Relaxed structures: amorphous SiO2/HfO2 with an oxide layer of 75% Cs and 25% Sm

Each slab has the added oxide between SiO2 below and HfO2 above. Learned potentials melted, quenched and relaxed it. DFT then relaxed only its middle, for up to 12 steps.

A slab (Cs6Hf24O102Si24Sm2), relaxed in r2SCAN:
158
Lattice="10.5 0 0 0 10.5 0 0 0 30" pbc="T T F"
O 0.125 0.099 5.162
O 0.422 7.996 5.22
O 2.744 9.601 5.369
O 8.546 9.056 5.466
O 8.246 1.367 5.586
Si 1.164 9.407 5.628
O 8.871 6.288 5.729
O 7.656 3.997 5.771
Si 9.131 0.048 5.869
Si 9.46 7.758 5.949
O 4.395 0.877 6.319
O 6.388 6.367 6.306
O 4.925 8.612 6.384
Si 7.702 5.45 6.505
Si 7.792 2.586 6.576
Si 3.871 9.848 6.554
O 3.899 6.18 7.026
O 3.931 3.467 7.13
Si 5.206 7.167 7.067
O 6.352 2.299 7.23
O 1.158 9.436 7.239
Si 4.771 2.083 7.362
O 9.299 10.493 7.498
O 9.624 7.905 7.585
O 8.867 2.793 7.787
Si 3.706 4.853 7.962
Si 10.282 9.322 8.046
O 7.91 5.144 8.111
O 3.472 9.816 8.142
O 5.641 7.363 8.632
O 2.251 5.004 8.661
O 4.45 1.598 8.875
Si 8.786 3.986 8.898
O 4.845 4.936 9.116
O 10.206 4.702 9.273
Si 3.603 0.3 9.427
O 10.434 9.499 9.64
Si 5.188 6.364 9.846
O 2.076 0.481 9.894
Si 1.224 4.536 9.856
Cs 7.279 9.818 9.858
O 7.934 3.5 10.127
O 1.182 3.065 10.531
O 3.81 6.95 10.506
O 4.451 10.235 10.681
Si 0.893 10.272 10.746
O 6.307 6.186 10.976
O 1.696 5.477 11.091
O 0.121 0.945 11.532
O 7.511 1.565 11.742
Si 7.937 3.094 11.703
Si 3.087 6.081 11.701
O 1.369 9.099 11.745
Si 0.432 2.511 11.899
O 9.513 3.29 12.156
O 4.27 5.073 12.2
Si 4.328 0.037 12.307
O 6.889 4.089 12.424
Si 5.912 5.425 12.441
O 3.281 1.25 12.459
Cs 9.093 7.156 12.514
O 8.057 9.649 12.635
O 2.496 6.975 12.908
O 5.715 0.242 13.012
O 3.675 9.228 13.004
Si 7.367 0.507 13.054
Si 2.212 8.568 13.05
O 1.359 2.724 13.198
O 6.201 6.306 13.684
Si 2.667 1.938 13.842
O 7.681 1.357 14.351
O 1.413 8.759 14.413
O 3.765 2.718 14.655
O 2.158 0.711 14.803
Cs 5.377 8.497 15.492
Si 1.192 10.055 15.493
Cs 7.561 4.41 15.633
O 10.144 10.345 15.55
Cs 3.488 5.387 16.069
Sm 8.495 1.1 16.431
Cs 9.215 7.651 16.417
Sm 4.041 1.74 16.809
O 9.771 2.882 16.934
O 1.852 9.635 16.88
O 2.31 2.886 17.093
O 7.134 9.904 17.138
O 6.275 2.324 17.261
O 6.273 6.4 17.252
Hf 0.69 3.086 18.202
O 3.298 0.594 18.647
O 10.352 5.059 18.631
O 0.541 1.042 18.785
O 0.269 8.087 18.815
O 8.286 1.108 18.896
O 2.45 4.762 18.899
O 2.772 7.889 18.909
O 8.132 8.02 18.959
Hf 1.613 9.786 18.956
O 7.569 4.548 19.055
Hf 6.691 6.492 19.087
Hf 7.042 9.813 19.079
Hf 6.793 2.627 19.165
Hf 1.269 6.377 19.344
O 5.617 8.444 19.492
O 4.876 3.082 19.608
O 5.868 0.792 19.919
O 5.02 6.028 20.138
O 10.434 3.005 20.245
Hf 9.636 1.124 20.432
Hf 3.982 1.175 20.411
Hf 3.68 4.497 20.406
Hf 9.184 4.65 20.401
Hf 3.991 7.886 20.443
Hf 9.454 8.143 20.502
O 0.202 9.84 20.601
O 10.484 6.34 20.838
O 2.999 9.795 20.825
O 7.995 2.795 20.939
O 7.964 6.358 20.936
O 8.139 9.815 20.901
O 2.762 2.729 20.968
O 2.641 6.318 20.974
O 3.95 1.055 22.575
O 9.203 1.056 22.587
O 3.95 4.562 22.58
O 9.202 4.559 22.588
O 3.95 8.055 22.577
O 9.203 8.053 22.587
O 1.423 1.055 22.773
O 6.675 1.056 22.777
O 1.421 4.559 22.767
O 6.676 4.557 22.777
O 1.42 8.053 22.773
O 6.674 8.057 22.779
Hf 2.54 2.808 23.055
Hf 7.793 2.806 23.067
Hf 2.541 6.306 23.059
Hf 7.792 6.308 23.071
Hf 2.538 9.804 23.057
Hf 7.79 9.807 23.069
Hf 5.201 1.055 24.161
Hf 10.458 1.054 24.168
Hf 5.204 4.556 24.165
Hf 10.459 4.555 24.168
Hf 5.2 8.056 24.165
Hf 10.456 8.053 24.171
O 3.908 2.807 24.529
O 9.162 2.806 24.542
O 3.906 6.315 24.538
O 9.16 6.312 24.547
O 3.907 9.807 24.53
O 9.163 9.808 24.54
O 1.105 2.808 24.584
O 6.349 2.806 24.588
O 1.105 6.301 24.591
O 6.348 6.305 24.593
O 1.106 9.803 24.59
O 6.349 9.807 24.593

A slab (Cs6Hf24O102Si24Sm2), relaxed in r2SCAN:
158
Lattice="10.5 0 0 0 10.5 0 0 0 30" pbc="T T F"
O 7.008 1.477 5.353
O 7.602 4.289 5.386
O 7.91 9.407 5.438
O 3.692 1.853 5.553
O 8.846 6.849 5.611
O 3.615 4.779 5.654
O 2.352 7.379 5.729
O 5.194 10.15 5.757
O 0.074 8.82 5.961
Si 6.789 10.482 5.997
Si 7.038 2.917 6.123
O 2.514 9.981 6.055
Si 9.007 8.393 6.164
Si 3.836 0.393 6.307
Si 3.943 3.288 6.308
Si 7.943 5.652 6.258
Si 1.629 8.667 6.449
Si 2.973 6.073 6.476
O 6.534 6.389 6.571
O 5.534 3.272 6.663
O 1.665 5.462 7.227
O 8.116 2.613 7.289
O 2.869 3.189 7.537
O 4.109 6.675 7.482
O 8.678 5.124 7.622
O 6.96 10.434 7.618
O 0.127 3.354 7.841
O 8.649 8.45 7.762
O 3.984 0.674 7.912
Si 5.672 6.67 7.902
Si 1.584 4.051 8.005
Si 9.042 3.619 8.137
O 1.655 8.47 8.076
Si 7.398 9.168 8.538
O 6.181 8.06 8.598
Cs 10.042 0.495 8.842
O 5.913 5.393 8.87
Si 3.639 0.586 9.476
O 8.17 3.618 9.539
O 1.871 4.406 9.532
Si 2.112 8.477 9.673
O 2.253 1.399 9.787
O 3.337 9.535 9.822
O 7.822 9.7 9.941
Si 6.857 4.606 9.975
O 4.811 1.19 10.428
O 10.153 5.405 10.361
O 0.737 8.925 10.413
O 2.664 7.189 10.514
O 5.866 3.607 10.79
Si 0.938 4.557 10.836
O 7.563 5.771 10.833
O 0.67 2.99 11.24
Si 2.015 2.059 11.276
Si 4.866 2.5 11.454
O 3.318 2.977 11.54
Si 9.057 5.964 11.476
O 9.269 7.582 11.619
Si 0.055 8.521 11.868
O 1.757 5.246 12.021
Si 2.379 6.736 12.096
Cs 6.093 8.935 12.109
O 1.82 0.871 12.303
Cs 8.405 2.012 12.354
O 1.223 7.72 12.652
O 10.241 9.882 12.656
O 9.3 5.156 12.804
O 5.35 2.06 12.927
O 3.554 6.732 13.156
O 6.064 6.426 13.441
Si 0.824 0.328 13.504
O 4.462 4.32 13.879
Si 4.694 5.949 14.124
O 10.482 1.505 14.22
Si 5.502 3.105 14.28
O 7.021 3.539 14.293
Sm 7.816 5.689 14.51
O 1.657 10.201 14.684
Cs 0.998 4.547 15.119
O 8.699 7.72 15.153
O 5.073 2.384 15.666
O 4.572 6.254 15.676
Hf 0.698 1.059 16.161
Cs 2.249 7.974 16.353
O 2.28 2.223 16.472
O 7.551 5.751 16.705
Cs 7.02 0.131 16.767
O 10.075 2.425 16.953
Hf 8.767 7.273 17.025
O 0.131 9.976 17.176
Hf 3.947 2.582 17.339
O 10.468 6.184 17.258
Sm 5.578 6.292 17.928
O 7.221 8.011 18.131
O 3.975 4.304 18.38
O 3.989 1.059 18.49
O 4.124 7.802 18.494
O 8.946 0.881 18.877
O 9.038 4.376 18.862
Hf 10.143 2.642 18.957
O 9.636 7.932 18.969
Hf 0.032 5.871 19.231
Hf 10.489 9.885 19.192
O 1.124 4.039 19.383
O 1.075 1.229 19.45
O 1.823 9.339 19.706
O 6.814 6.096 19.939
O 1.814 6.421 19.875
O 6.724 2.681 20.008
Hf 2.956 0.76 20.205
Hf 2.958 4.529 20.209
Hf 3.231 7.912 20.195
Hf 7.849 7.993 20.157
O 6.806 9.698 20.195
Hf 7.679 0.944 20.433
Hf 7.746 4.376 20.389
O 3.605 2.658 20.743
O 9.208 2.641 20.831
O 4.126 6.082 20.799
O 9.264 6.113 20.818
O 4.061 9.704 20.844
O 9.284 9.673 20.831
O 2.792 0.911 22.44
O 8.042 0.894 22.439
O 2.792 4.405 22.433
O 8.042 4.394 22.434
O 2.792 7.913 22.437
O 8.042 7.897 22.438
O 0.071 0.904 22.636
O 5.321 0.902 22.633
O 0.071 4.402 22.635
O 5.321 4.402 22.629
O 0.069 7.907 22.637
O 5.321 7.905 22.631
Hf 4.206 2.652 22.919
Hf 9.457 2.651 22.921
Hf 4.209 6.154 22.915
Hf 9.459 6.151 22.92
Hf 4.205 9.654 22.922
Hf 9.455 9.654 22.924
Hf 1.542 0.907 24.027
Hf 6.791 0.897 24.024
Hf 1.547 4.404 24.022
Hf 6.794 4.397 24.019
Hf 1.544 7.907 24.024
Hf 6.792 7.897 24.022
O 5.645 2.65 24.446
O 8.086 2.645 24.392
O 2.839 2.66 24.395
O 8.091 6.141 24.392
O 0.401 6.156 24.446
O 2.842 6.157 24.388
O 5.649 6.15 24.443
O 8.086 9.642 24.398
O 2.837 9.658 24.397
O 0.396 2.656 24.451
O 5.644 9.65 24.45
O 0.394 9.659 24.453

A slab (Cs6Hf24O102Si24Sm2), relaxed in r2SCAN:
158
Lattice="10.5 0 0 0 10.5 0 0 0 30" pbc="T T F"
O 9.705 2.914 5.141
O 0.666 5.363 5.059
O 2.442 7.147 5.429
O 4.953 0.424 5.5
O 10.183 0.298 5.568
O 7.594 1.298 5.579
O 0.193 8.203 5.665
O 2.316 9.972 5.666
Si 9.18 1.547 5.918
Si 10.303 4.247 5.875
O 4.221 5.457 5.907
Si 0.956 6.766 5.882
O 5.508 2.968 6.035
O 4.506 8.368 6.128
Si 0.749 9.684 6.131
Si 6.073 1.426 6.182
O 6.653 5.391 6.173
Si 3.874 9.891 6.202
O 9.153 5.271 6.333
Si 3.725 6.947 6.365
Si 5.353 4.503 6.552
O 0.578 3.699 7.196
Si 7.882 5.614 7.178
O 9.308 1.839 7.516
O 0.909 6.389 7.482
O 6.154 0.969 7.747
O 7.91 7.113 7.829
O 0.769 9.697 7.764
O 3.804 10.355 7.766
O 3.369 6.848 7.961
O 5.13 4.514 8.173
Si 10.492 2.656 8.291
O 7.689 4.542 8.399
Si 4.909 0.551 8.716
O 1.204 1.643 8.669
Si 2.011 6.292 8.667
Si 0.987 0.086 9.091
Si 6.316 4.751 9.258
O 4.379 1.92 9.405
O 2.249 4.83 9.394
Si 7.742 7.181 9.445
O 9.876 3.342 9.615
O 6.41 6.281 9.818
O 1.523 7.246 9.892
O 10.155 0.065 10.036
O 5.287 10.08 9.956
O 9.053 6.471 10.096
O 7.647 8.634 10.146
O 2.2 10.089 10.058
O 6.147 3.695 10.451
Si 4.931 2.664 10.733
Si 2.409 4.399 10.977
Si 10.01 3.406 11.232
O 3.679 3.472 11.33
O 1.088 3.64 11.517
Si 1.608 7.037 11.502
Si 5.25 10.437 11.541
Si 10.012 0.418 11.619
O 5.587 1.533 11.722
Si 9.198 6.25 11.699
Si 2.276 9.905 11.675
O 2.586 5.785 11.813
Si 7.753 8.817 11.772
O 9.556 1.967 11.859
O 9.115 4.618 11.896
O 0.159 6.757 12.163
O 2.195 8.367 12.172
O 8.893 9.896 12.2
O 3.758 10.327 12.181
O 0.991 0.195 12.305
O 6.312 9.437 12.271
O 8.106 7.311 12.373
Cs 6.811 2.648 14.576
Cs 4.901 8.505 15.053
O 6.877 10.45 15.592
O 5.711 0.582 16.26
Cs 0.464 7.428 16.401
Cs 3.495 4.543 16.77
Cs 0.494 0.844 16.889
Cs 7.313 6.045 17.254
O 2.653 8.89 17.745
O 5.869 3.61 17.757
Sm 4.108 0.205 17.894
Sm 7.441 10.492 17.86
O 9.374 9.121 18.026
O 2.74 2.11 18.109
O 5.804 8.949 18.119
O 5.7 0.982 19.314
O 8.074 1.812 19.528
Hf 6.215 3.09 19.54
O 0.727 7.07 19.502
O 0.677 4.305 19.558
O 7.962 4.404 19.594
Hf 2.494 8.269 19.609
O 0.508 1.769 19.728
O 4.272 7.079 19.681
O 7.703 7.178 19.773
Hf 2.268 2.919 19.854
O 7.686 9.595 19.903
Hf 9.517 8.527 19.954
Hf 9.523 3.251 20.142
Hf 5.938 8.508 20.101
O 3.797 9.8 20.114
O 4.251 2.768 20.231
O 0.991 9.518 20.178
O 5.89 4.758 20.902
O 2.61 4.696 21.052
Hf 0.779 5.833 21.134
Hf 4.516 0.926 21.187
Hf 7.739 5.786 21.185
Hf 0.573 0.565 21.324
Hf 7.691 0.588 21.27
Hf 4.252 5.856 21.29
O 9.418 9.935 21.504
O 2.447 1.601 21.568
O 9.554 4.685 21.554
O 9.581 7.182 21.634
O 5.947 9.956 21.58
O 6.219 2.034 21.738
O 2.468 7.219 21.656
O 5.992 7.162 21.745
O 9.472 1.966 21.763
O 0.773 0.788 23.375
O 4.276 0.786 23.371
O 7.775 0.79 23.37
O 0.782 6.039 23.357
O 4.276 6.037 23.368
O 7.775 6.039 23.361
O 0.782 3.313 23.56
O 4.279 3.313 23.561
O 7.779 3.317 23.558
O 0.78 8.568 23.554
O 4.281 8.564 23.567
O 7.778 8.567 23.561
Hf 6.029 2.199 23.85
Hf 2.528 7.45 23.846
Hf 9.529 7.454 23.84
Hf 2.53 2.198 23.854
Hf 9.528 2.201 23.855
Hf 6.029 7.451 23.852
Hf 0.782 4.79 24.944
Hf 7.78 4.789 24.946
Hf 4.28 4.784 24.951
Hf 0.778 10.033 24.955
Hf 4.28 10.036 24.956
Hf 7.779 10.038 24.954
O 2.529 0.83 25.33
O 6.027 0.831 25.325
O 9.522 0.834 25.332
O 2.523 6.082 25.321
O 6.032 6.079 25.323
O 9.53 6.085 25.311
O 2.531 3.64 25.376
O 6.03 3.638 25.374
O 9.531 3.644 25.374
O 2.525 8.888 25.375
O 6.032 8.888 25.382
O 9.531 8.89 25.372

A slab (Cs6Hf24O102Si24Sm2), relaxed in r2SCAN:
158
Lattice="10.5 0 0 0 10.5 0 0 0 31" pbc="T T F"
O 9.567 7.525 5.487
O 6.724 8.22 5.465
O 1.742 6.793 5.943
O 4.538 7.1 5.986
Si 8.147 7.855 6.255
Si 5.357 8.448 6.404
Si 0.199 6.823 6.465
O 7.968 3.675 6.635
O 10.166 5.298 6.715
Si 3.17 6.574 6.715
O 4.016 9.436 6.746
O 6.979 1.038 6.928
O 5.403 3.307 6.915
O 3.407 5.007 6.966
O 8.493 9.266 7.037
O 7.877 6.436 7.099
Si 6.842 2.643 7.263
Si 8.683 5.002 7.321
Si 7.304 10.127 7.748
O 6.141 8.973 7.761
Si 4.506 4.257 7.882
O 0.11 7.643 7.867
O 3.148 7.397 8.119
Si 3.329 9.028 8.194
O 1.824 9.548 8.444
O 5.345 5.358 8.795
O 6.963 2.756 8.873
O 3.683 3.305 8.893
O 8.854 4.557 8.894
Si 0.592 8.653 9.031
O 7.638 0.006 9.275
O 9.391 1.949 9.521
O 4.172 9.455 9.51
O 10.077 9.801 9.514
Si 8.371 3.204 9.655
Si 9.075 0.426 9.954
Si 5.385 5.633 10.398
O 5.325 7.231 10.435
O 0.697 7.881 10.433
Si 3.28 3.493 10.492
O 1.753 4.024 10.776
Si 4.633 8.611 10.784
O 4.153 4.773 11.013
O 3.555 2.099 11.325
O 8.417 3.386 11.264
O 6.618 5.219 11.352
O 5.65 9.674 11.394
O 9.292 0.445 11.556
O 3.412 8.237 11.752
O 0.085 6.012 11.867
Si 0.032 7.622 11.9
Si 1.172 4.813 12.094
O 9.048 8.039 12.485
O 7.077 1.034 12.594
Si 9.055 3.615 12.735
O 2.483 10.484 12.684
Si 3.392 1.354 12.792
O 0.152 3.771 12.816
Si 6.031 10.338 12.77
Si 8.633 0.846 12.956
Si 6.592 5.142 13.008
O 1.047 8.327 12.956
Si 2.59 8.862 13.001
O 2.274 5.357 13.094
O 4.795 0.656 13.446
O 8.165 4.776 13.437
O 8.987 2.252 13.647
O 5.602 4.026 13.64
O 6.017 6.5 13.639
O 6.734 9.17 13.626
O 2.974 2.355 13.939
Si 8.304 8.658 13.865
O 8.986 10.184 14.016
Sm 3.922 6.057 14.281
O 3.261 8.315 14.345
Cs 1.092 0.493 15.216
Cs 0.2 6.338 15.236
O 8.376 7.849 15.202
Sm 4.859 2.668 15.292
O 3.855 4.561 16.089
Cs 5.745 9.487 16.363
O 3.871 1.151 16.643
Cs 6.856 5.71 16.698
O 0.679 8.845 16.816
O 6.538 2.702 17.006
O 2.187 6.529 17.282
Cs 9.976 2.628 17.411
Hf 3.031 4.9 17.895
Hf 2.039 8.409 18.035
Cs 8.892 8.464 18.317
O 4.075 8.345 18.366
Hf 3.494 1.356 18.492
O 2.264 3.031 18.503
O 4.658 5.205 18.844
O 2.043 10.498 18.757
Hf 6.898 2.623 18.909
O 8.089 0.958 18.981
O 8.144 4.215 19.113
O 4.883 0.064 19.456
O 4.956 2.572 19.485
O 1.505 5.175 19.559
O 1.244 8.302 19.883
Hf 4.636 8.549 20.225
O 0.34 1.678 20.336
O 5.998 7.128 20.378
Hf 1.583 3.257 20.527
O 9.732 6.699 20.598
Hf 1.394 10.481 20.718
O 2.902 1.637 20.802
Hf 8.574 5.159 20.841
Hf 4.875 5.517 20.81
Hf 8.217 0.378 20.902
Hf 1.274 6.567 20.917
O 3.368 6.989 20.894
Hf 4.988 1.176 21.082
O 6.89 1.901 21.082
O 6.575 9.778 21.293
O 10.001 9.83 21.328
O 10.246 4.176 21.371
O 3.172 4.284 21.414
O 6.626 4.587 21.38
O 3.265 9.666 21.405
O 1.392 0.398 23.005
O 4.904 0.399 23.002
O 8.397 0.405 23.002
O 1.4 5.648 22.997
O 4.895 5.65 23
O 8.396 5.653 22.997
O 1.398 3.118 23.193
O 4.897 3.121 23.19
O 8.397 3.126 23.197
O 1.395 8.371 23.195
O 4.896 8.372 23.199
O 8.396 8.376 23.193
Hf 3.147 4.237 23.48
Hf 6.646 4.239 23.48
Hf 10.148 4.237 23.48
Hf 3.146 9.485 23.485
Hf 6.646 9.491 23.487
Hf 10.146 9.491 23.486
Hf 1.396 1.651 24.588
Hf 4.897 1.653 24.584
Hf 8.396 1.652 24.589
Hf 1.395 6.898 24.583
Hf 4.895 6.9 24.586
Hf 8.395 6.903 24.582
O 3.148 0.356 24.955
O 6.65 0.358 24.962
O 10.144 0.357 24.963
O 3.147 2.798 25.01
O 6.644 2.801 25.009
O 10.147 2.8 25.012
O 3.146 5.604 24.955
O 6.645 5.607 24.954
O 10.148 5.606 24.951
O 3.143 8.046 25.014
O 6.646 8.049 25.012
O 10.144 8.048 25.01

A slab (Cs6Hf24O102Si24Sm2), relaxed in r2SCAN:
158
Lattice="10.5 0 0 0 10.5 0 0 0 30" pbc="T T F"
O 8.241 4.316 5.099
O 5.349 4.508 5.231
O 0.232 5.026 5.218
O 10.277 2.437 5.62
O 2.716 5.594 5.632
O 0.695 7.567 5.689
Si 9.689 3.949 5.804
Si 6.854 4.629 5.914
O 0.072 10.287 5.867
Si 1.188 6.043 6.036
O 2.595 9.152 6.048
O 8.18 1.117 6.061
Si 3.985 4.705 6.157
O 5.634 1.477 6.28
Si 9.772 1.103 6.419
O 3.477 3.138 6.396
O 6.851 6.189 6.423
Si 0.996 9.025 6.355
O 5.046 8.304 6.86
Si 7.044 1.832 6.976
Si 4.295 1.884 7.093
O 6.988 3.467 7.065
Si 3.743 9.258 7.197
O 3.729 0.395 7.41
O 9.613 4.097 7.432
O 4.532 5.652 7.408
Si 5.669 6.847 7.363
O 0.929 5.877 7.647
O 0.747 9.041 7.966
O 9.845 1.242 8.07
O 7.288 1.22 8.472
O 4.702 2.615 8.477
Si 10.188 5.199 8.47
O 3.22 8.6 8.59
O 8.338 9.118 8.572
O 8.946 6.193 8.755
O 6.398 7.083 8.788
Si 8.675 0.266 8.856
Si 7.971 7.527 9.137
Si 1.716 8.724 9.231
O 0.043 4.524 9.886
Si 5.326 2.368 9.963
O 1.501 7.364 10.068
O 1.458 10.015 10.155
O 9.297 0.322 10.344
O 5.901 3.69 10.619
O 5.254 1.005 10.659
O 7.829 7.734 10.728
Si 0.247 0.052 11.112
Si 10.007 4.794 11.419
O 8.535 5.4 11.465
O 2.899 5.628 11.609
Si 1.738 6.735 11.57
Cs 4.784 8.808 11.566
O 0.816 1.373 11.772
O 0.405 5.979 12.037
O 6.177 5.957 12.048
Si 7.652 6.652 11.963
Si 5.99 4.29 12.24
O 10.403 9.408 12.178
O 10.019 3.483 12.317
O 2.046 7.981 12.559
O 4.485 3.98 12.758
Cs 7.668 0.924 12.92
O 2.02 3.349 12.949
Si 0.649 2.478 12.967
Si 3.034 4.654 12.979
O 7.039 3.605 13.159
O 7.968 7.579 13.234
Si 0.864 8.805 13.386
O 10.449 7.666 14.105
O 0.126 1.903 14.348
O 2.819 5.444 14.315
O 1.477 9.89 14.338
Si 8.907 8.087 14.532
O 8.946 9.662 14.804
Cs 0.239 5.14 15.537
O 8.42 7.129 15.717
Hf 0.142 0.202 15.905
Cs 3.455 3.041 15.972
Cs 3.127 7.803 16.023
Cs 7.637 3.183 16.238
O 1.502 1.273 16.942
O 0.528 8.985 16.888
O 9.456 1.092 17.242
O 5.802 8.53 17.201
O 6.445 5.576 17.448
Hf 7.41 7.413 17.43
O 8.559 8.893 18.252
Hf 0.408 1.815 18.51
O 1.587 3.651 18.546
O 1.277 6.684 18.611
O 9.52 3.488 18.708
O 9.17 6.456 18.661
Hf 0.022 8.403 18.695
O 4.359 3.568 18.782
O 3.985 6.796 18.816
O 3.533 10.139 18.816
Sm 5.127 1.392 19.017
Hf 5.393 5.306 19.119
Hf 4.986 8.674 19.075
Hf 0.268 5.061 19.221
O 7.182 2.045 19.306
O 0.385 10.359 19.318
O 6.52 7.284 19.508
O 6.162 10.063 19.76
Sm 8.327 10.397 20.023
O 1.695 1.734 20.221
Hf 8.275 3.275 20.337
Hf 2.866 3.417 20.315
O 6.953 4.873 20.31
Hf 2.665 6.826 20.39
O 1.444 8.442 20.399
Hf 2.296 10.276 20.42
Hf 8.161 6.671 20.456
O 1.602 5.06 20.709
O 9.244 8.369 20.786
O 4.119 1.7 20.869
O 9.425 1.71 20.857
O 4.131 5.144 20.861
O 9.463 5.071 20.866
O 3.977 8.494 20.882
O 2.906 3.323 22.505
O 8.156 3.317 22.506
O 2.905 6.818 22.505
O 8.155 6.821 22.505
O 2.904 10.317 22.504
O 8.154 10.319 22.506
O 0.186 3.318 22.701
O 5.434 3.318 22.703
O 0.184 6.814 22.702
O 5.434 6.82 22.701
O 0.182 10.317 22.702
O 5.435 10.319 22.702
Hf 4.322 1.568 22.986
Hf 9.571 1.568 22.988
Hf 4.32 5.069 22.988
Hf 9.57 5.066 22.989
Hf 4.32 8.57 22.987
Hf 9.569 8.566 22.988
Hf 1.658 3.318 24.092
Hf 6.908 3.318 24.092
Hf 1.658 6.815 24.092
Hf 6.906 6.819 24.091
Hf 1.657 10.316 24.089
Hf 6.908 10.318 24.093
O 0.513 1.568 24.515
O 2.954 1.57 24.457
O 5.762 1.568 24.517
O 8.205 1.571 24.463
O 0.511 5.066 24.518
O 2.954 5.071 24.464
O 5.761 5.07 24.516
O 8.202 5.069 24.46
O 0.513 8.566 24.512
O 2.955 8.568 24.462
O 5.763 8.571 24.515
O 8.206 8.569 24.464

A slab (Cs6Hf24O102Si24Sm2), relaxed in r2SCAN:
158
Lattice="10.5 0 0 0 10.5 0 0 0 30" pbc="T T F"
O 6.974 1.133 5.084
O 1.548 0.157 5.308
O 4.211 0.313 5.265
O 9.504 0.503 5.274
O 8.792 3.213 5.274
Si 8.408 1.641 5.673
O 10.424 8.464 5.802
Si 5.689 0.572 5.935
O 9.564 5.928 5.922
Si 2.854 0.858 5.981
Si 0.152 10.073 5.968
O 3.076 2.492 6.056
Si 8.686 4.574 6.219
O 7.142 5.053 6.201
O 6.045 9.573 6.429
Si 9.586 7.378 6.699
O 4.683 4.481 6.818
O 8.088 7.968 6.798
O 5.433 1.809 6.971
Si 4.251 2.934 7.117
O 8.391 1.663 7.308
Si 5.97 5.375 7.265
O 5.741 6.997 7.344
Si 6.633 8.383 7.342
O 2.651 0.529 7.591
O 0.504 2.255 7.646
O 0.215 10.229 7.603
O 9.149 4.119 7.713
Si 9.465 2.589 8.11
Si 1.196 0.878 8.225
O 10.138 7.206 8.233
Cs 2.984 7.841 8.416
O 3.826 2.789 8.657
O 6.43 4.784 8.7
O 6.766 9.087 8.784
O 9.232 2.338 9.649
O 0.99 0.995 9.848
Si 10.317 6.967 9.861
O 5.536 6.994 10.004
Si 3.876 3.134 10.236
Si 5.986 5.401 10.171
O 0.511 5.503 10.162
Si 6.187 8.511 10.234
O 0.854 8.209 10.272
O 2.373 3.574 10.528
O 5.053 9.681 10.477
O 4.713 4.482 10.565
Si 10.284 1.776 10.745
O 8.982 7.266 10.666
O 4.465 1.813 11.003
O 7.147 5.211 11.23
Si 1.183 4.418 11.263
Si 5.158 0.426 11.549
O 7.13 8.452 11.485
O 9.44 0.714 11.599
O 0.217 3.098 11.579
Si 1.111 8.497 11.87
O 6.699 0.699 11.974
O 2.701 7.936 12.017
Si 8.61 7.951 12.235
O 1.681 5.176 12.547
O 10.323 7.939 12.628
O 1.605 9.912 12.608
Si 8.199 0.459 12.655
O 4.241 10.345 12.771
Si 7.019 5.492 12.858
Si 3.075 9.238 13.062
O 5.54 5.947 13.216
O 8.12 6.672 13.172
O 8.451 9.44 13.162
O 7.418 4.053 13.501
Sm 3.41 6.159 13.717
O 8.365 1.596 13.805
O 3.292 8.499 14.436
Si 7.45 2.789 14.528
Cs 3.212 1.816 15.006
O 6.097 2.033 15.027
O 3.051 4.742 15.218
Cs 0.15 4.363 15.287
O 8.018 3.331 15.938
Cs 5.855 9.109 15.933
Cs 10.301 9.935 16.377
O 1.328 1.77 17.125
Hf 6.551 2.242 17.08
Sm 3.453 4.961 17.341
O 4.834 6.699 17.311
O 8.146 1.11 17.693
O 5.08 3.412 17.71
O 1.43 6.131 17.692
O 5.24 0.855 17.752
Cs 8.279 6.33 17.79
Hf 1.31 1.957 18.975
O 6.474 8.52 19.018
O 10.104 3.175 19.148
O 2.913 3.31 19.11
O 10.314 8.162 19.142
Hf 4.946 7.22 19.164
O 3.161 8.474 19.152
Hf 4.614 1.906 19.311
Hf 1.549 7.112 19.323
O 6.803 2.671 19.356
Hf 8.668 1.677 19.481
O 10.487 0.531 19.634
O 2.848 0.802 19.732
O 3.356 5.952 19.723
O 5.932 5.652 19.858
O 8.461 5.307 20.446
O 8.22 0.129 20.614
O 5.147 0.308 20.604
O 1.094 5.621 20.688
Hf 9.978 9.323 20.691
Hf 6.785 4.205 20.756
Hf 10.069 4.319 20.841
Hf 2.907 4.367 20.833
Hf 6.662 9.393 20.761
Hf 3.321 9.643 20.761
O 4.763 3.265 21.133
O 4.864 8.261 21.244
O 1.436 8.626 21.214
O 8.494 2.889 21.312
O 1.365 3.047 21.27
O 8.359 8.234 21.313
O 3.123 4.227 22.913
O 6.635 4.225 22.916
O 10.131 4.226 22.916
O 3.127 9.474 22.908
O 6.635 9.474 22.91
O 10.13 9.475 22.909
O 3.126 1.698 23.108
O 6.631 1.697 23.105
O 10.128 1.698 23.111
O 3.129 6.947 23.109
O 6.627 6.945 23.105
O 10.127 6.946 23.109
Hf 1.377 2.813 23.4
Hf 4.878 2.811 23.392
Hf 8.38 2.815 23.398
Hf 1.377 8.061 23.39
Hf 4.879 8.061 23.393
Hf 8.378 8.063 23.391
Hf 3.127 0.222 24.495
Hf 6.63 0.226 24.495
Hf 10.128 0.223 24.496
Hf 3.126 5.475 24.5
Hf 6.628 5.477 24.499
Hf 10.127 5.476 24.502
O 1.377 1.369 24.926
O 4.879 1.37 24.918
O 8.377 1.372 24.925
O 1.38 4.179 24.876
O 4.875 4.18 24.864
O 8.383 4.181 24.874
O 1.376 6.622 24.923
O 4.879 6.623 24.926
O 8.374 6.624 24.923
O 1.38 9.426 24.865
O 4.879 9.429 24.864
O 8.381 9.429 24.866
